Relaxed structures: LuRhF6

In LuRhF6, every Rh atom was replaced by Co, Ni or Ir. Each began in the structure of LuRhF6, and the atoms and the lattice relaxed within its symmetry.

LuRhF6 (R-3), relaxed in PBEsol (our DFT code):
{"group": "R-3", "cell": {"a": 5.396, "c": 14.202}, "sites": [["F", "18f", 0.016, 0.6199, 0.2473], ["Lu", "3a", 0, 0, 0], ["Rh", "3b", 0, 0, 0.5]]}

LuRhF6 (R-3), relaxed in HSE06 (our DFT code):
{"group": "R-3", "cell": {"a": 5.587, "c": 14.202}, "sites": [["F", "18f", 0.0154, 0.589, 0.2467], ["Lu", "3a", 0, 0, 0], ["Rh", "3b", 0, 0, 0.5]]}

LuRhF6 (R-3), relaxed in B3LYP+SOC (our DFT code):
{"group": "R-3", "cell": {"a": 5.726, "c": 14.293}, "sites": [["F", "18f", 0.0135, 0.5661, 0.2469], ["Lu", "3a", 0, 0, 0], ["Rh", "3b", 0, 0, 0.5]]}

LuRhF6 (R-3), relaxed in BLYP (SIESTA):
{"group": "R-3", "cell": {"a": 5.429, "c": 14.554}, "sites": [["F", "18f", 0.016, 0.6357, 0.2475], ["Lu", "3a", 0, 0, 0], ["Rh", "3b", 0, 0, 0.5]]}

LuCoF6 (R-3), spin-polarized, relaxed in r2SCAN (our DFT code):
{"group": "R-3", "cell": {"a": 5.331, "c": 14.075}, "sites": [["Co", "3b", 0, 0, 0.5], ["F", "18f", 0.021, 0.4006, 0.2455], ["Lu", "3a", 0, 0, 0]]}

LuIrF6 (R-3), relaxed in r2SCAN (our DFT code):
{"group": "R-3", "cell": {"a": 5.243, "c": 14.627}, "sites": [["F", "18f", 0.0148, 0.3708, 0.2483], ["Ir", "3b", 0, 0, 0.5], ["Lu", "3a", 0, 0, 0]]}

LuIrF6 (R-3), relaxed in HSE06 (our DFT code):
{"group": "R-3", "cell": {"a": 5.649, "c": 14.314}, "sites": [["F", "18f", 0.0124, 0.4294, 0.2474], ["Ir", "3b", 0, 0, 0.5], ["Lu", "3a", 0, 0, 0]]}

LuIrF6 (R-3), relaxed in B3LYP+SOC (our DFT code):
{"group": "R-3", "cell": {"a": 5.827, "c": 14.428}, "sites": [["F", "18f", 0.0098, 0.4593, 0.2477], ["Ir", "3b", 0, 0, 0.5], ["Lu", "3a", 0, 0, 0]]}

LuIrF6 (R-3), relaxed in BLYP (SIESTA):
{"group": "R-3", "cell": {"a": 5.443, "c": 14.7}, "sites": [["F", "18f", 0.014, 0.6361, 0.2481], ["Ir", "3b", 0, 0, 0.5], ["Lu", "3a", 0, 0, 0]]}

LuNiF6 (R-3), held on the lattice of LuRhF6, spin-polarized, relaxed in PBEsol (our DFT code):
{"group": "R-3", "cell": {"a": 5.398, "c": 14.2}, "sites": [["F", "18f", 0.0214, 0.4375, 0.2442], ["Lu", "3a", 0, 0, 0], ["Ni", "3b", 0, 0, 0.5]]}

LuNiF6 (R-3), held on the lattice of LuRhF6, spin-polarized, relaxed in r2SCAN (our DFT code) (doubtful):
{"group": "R-3", "cell": {"a": 5.236, "c": 14.412}, "sites": [["F", "18f", 0.0212, 0.6243, 0.2444], ["Lu", "3a", 0, 0, 0], ["Ni", "3b", 0, 0, 0.5]]}
